Relaxed structures: amorphous Zr58Ti42 oxide

A learned potential made each cell by melting and quenching, and DFT then relaxed it at 0 K.

A cell of the glass, with its volume free (O68Ti14Zr20), relaxed in r2SCAN+rVV10:
102
Lattice="10.6953 0 0 0 10.6953 0 0 0 10.6953" pbc="T T T"
O 0.347 5.231 0.084
O 6.394 0.823 0.161
O 9.755 7.603 0.413
Ti 0.458 3.311 0.488
Zr 6.36 7.538 0.522
O 4.375 5.999 0.584
O 0.683 10.239 0.702
O 6.55 3.799 0.854
Zr 9.451 9.612 1.002
O 3.658 0.41 1.067
O 1.929 6.997 1.125
O 4.695 8.636 1.155
Ti 7.695 2.092 1.333
O 9.478 3.422 1.25
O 7.229 9.129 1.33
O 8.808 0.725 1.616
O 1.439 2.045 1.617
O 3.989 3.031 1.732
Zr 5.549 10.491 1.793
Ti 1.86 0.096 1.903
Zr 0.079 6.689 1.95
Zr 5.211 4.688 2.114
O 6.26 6.494 2.315
Zr 3.495 7.499 2.283
O 0.854 4.449 2.54
O 6.304 1.581 2.597
O 10.231 8.5 2.724
O 2.386 9.205 2.71
Ti 2.495 3.066 2.78
O 9.11 5.846 2.893
O 8.131 2.913 2.97
O 3.349 5.257 3
Ti 9.653 3.967 3.132
O 0.533 0.105 3.407
O 2.968 1.298 3.577
O 1.365 6.971 3.7
O 5.178 10.149 3.748
O 6.05 4.524 3.962
O 10.497 2.618 4.122
Zr 7.434 6.275 4.07
O 4.181 7.579 4.133
O 7.287 8.297 4.22
Zr 0.888 8.897 4.364
Ti 2.13 5.47 4.478
Ti 10.104 0.861 4.629
Zr 6.937 2.719 4.584
O 2.482 3.551 4.637
Ti 3.886 0.336 4.822
O 8.506 4.336 4.774
O 8.174 0.939 4.873
Zr 6.918 9.925 5.226
O 5.532 1.391 5.327
O 0.471 4.91 5.3
O 2.682 9.584 5.324
O 9.915 9.749 5.321
Ti 1.043 3.073 5.745
Ti 4.095 8.092 5.833
O 0.681 1.22 5.944
O 2.921 6.193 5.969
O 8.134 6.529 6.02
O 5.06 9.613 6.255
O 5.485 6.897 6.381
O 0.611 7.934 6.363
Zr 9.407 4.988 6.523
O 3.449 1.043 6.622
O 4.618 3.832 6.64
O 7.1 2.994 6.738
O 7.69 9.106 6.893
O 9.823 3.038 7
Ti 4.417 5.449 7.214
Zr 9.893 9.329 7.328
Zr 5.197 1.949 7.377
O 1.72 3.125 7.353
Ti 1.6 6.886 7.604
O 3.177 8.189 7.583
O 9.51 0.624 7.741
Zr 7.151 7.214 7.744
Ti 8.353 2.087 7.81
O 0.161 5.625 7.819
O 6.919 0.779 7.854
Zr 3.122 10.2 7.91
O 1.05 10.125 7.971
Zr 0.7 1.532 8.156
O 8.305 5.231 8.281
O 2.985 5.614 8.4
O 9.13 7.766 8.372
O 5.734 5.737 8.527
O 4.701 0.371 8.905
O 5.103 3.034 9.226
O 2.385 1.134 9.261
O 1.207 7.261 9.3
O 6.324 8.516 9.287
Ti 6.837 10.371 9.377
O 8.007 2.715 9.472
Zr 9.743 6.268 9.536
Zr 6.805 4.335 9.611
O 10.635 2.422 9.776
O 8.539 10.067 9.827
Zr 2.469 5.686 10.328
Zr 3.77 1.984 10.412
O 7.64 6.133 10.423
O 2.404 3.685 10.516

A cell of the glass, with its volume free (O68Ti14Zr20), relaxed in r2SCAN+rVV10:
102
Lattice="10.7164 0 0 0 10.7164 0 0 0 10.7164" pbc="T T T"
O 3.664 3.979 0.005
Zr 2.59 1.983 0.1
O 9.736 4.731 0.167
O 9.51 2.127 0.508
O 1.458 0.374 0.637
Ti 2.719 7.984 0.593
O 1.33 3.376 0.83
O 8.522 7.907 0.938
Ti 2.488 4.892 1.135
Zr 10.293 6.676 1.087
O 0.971 8.293 1.108
O 6.425 9.848 1.091
O 3.271 9.504 1.347
O 6.384 6.432 1.398
Zr 8.073 0.581 1.549
O 9.999 10.441 1.519
O 3.731 1.6 1.759
O 3.065 6.632 1.892
Ti 6.94 8.287 1.981
Zr 10.322 3.419 2.091
O 6.403 3.829 2.336
O 0.567 5.336 2.333
Zr 1.154 9.994 2.392
Zr 4.735 10.479 2.475
O 8.762 5.263 2.635
O 6.256 1.119 2.654
O 5.253 8.453 2.841
O 0.868 1.908 2.898
O 8.585 2.13 2.933
O 2.944 4.389 2.953
Ti 6.866 5.408 2.998
O 10.186 7.63 2.994
O 7.92 9.749 3.083
Zr 2.958 2.499 3.517
Ti 6.888 2.521 3.629
O 2.663 0.278 3.666
O 7.487 7.42 3.657
O 2.04 8.492 3.736
Ti 9.321 8.873 3.915
Zr 3.003 6.666 3.968
O 10.34 3.696 4.143
O 5.325 5.999 4.11
O 10.528 10.266 4.121
Zr 10.124 5.708 4.199
O 4.711 2.797 4.494
O 5.003 10.274 4.534
O 7.101 4.158 4.731
Zr 5.863 8.181 4.813
Zr 0.135 1.633 4.85
O 1.308 5.831 5.016
O 3.938 8.003 5.272
O 6.855 1.693 5.437
O 1.9 2.937 5.402
O 9.496 7.68 5.352
Zr 2.763 9.778 5.361
Zr 5.205 4.382 5.627
O 3.583 5.574 5.769
O 9.023 5.146 5.89
O 9.416 1.979 6.074
O 1.235 0.612 6.237
Ti 5.618 0.566 6.161
Ti 2.067 4.796 6.42
O 6.817 6.989 6.444
O 6.479 9.588 6.375
O 3.745 0.596 6.513
O 1.581 8.761 6.602
Zr 8.217 3.38 6.659
Ti 8.745 6.822 6.711
O 3.68 3.544 7.154
O 6.301 3.89 7.288
Zr 2.228 1.902 7.426
O 10.458 6.471 7.48
O 1.128 3.783 7.78
O 4.654 8.174 7.808
Ti 6.453 8.341 7.822
O 8.626 8.335 7.8
O 5.817 1.312 7.935
O 2.073 6.138 7.938
Zr 0.722 8.197 8.198
O 9.06 4.398 8.403
O 8.248 2.083 8.499
O 4.721 5.508 8.721
Ti 3.605 6.994 8.654
Zr 4.912 3.44 8.83
Zr 0.189 5.194 9.005
O 3.592 1.854 9.095
O 6.794 9.661 9.057
Ti 7.074 0.822 9.19
O 0.987 1.556 9.239
O 10.554 9.71 9.274
O 7 7.145 9.405
O 2.348 8.286 9.418
O 10.142 7.171 9.784
Zr 8.654 8.729 9.798
Zr 8.309 3.432 10.069
O 6.493 4.347 10.085
O 8.606 0.032 10.247
Ti 5.878 6.106 10.314
Ti 10.589 0.534 10.353
O 4.305 7.17 10.438
O 1.464 5.91 10.635
O 6.824 1.81 10.668
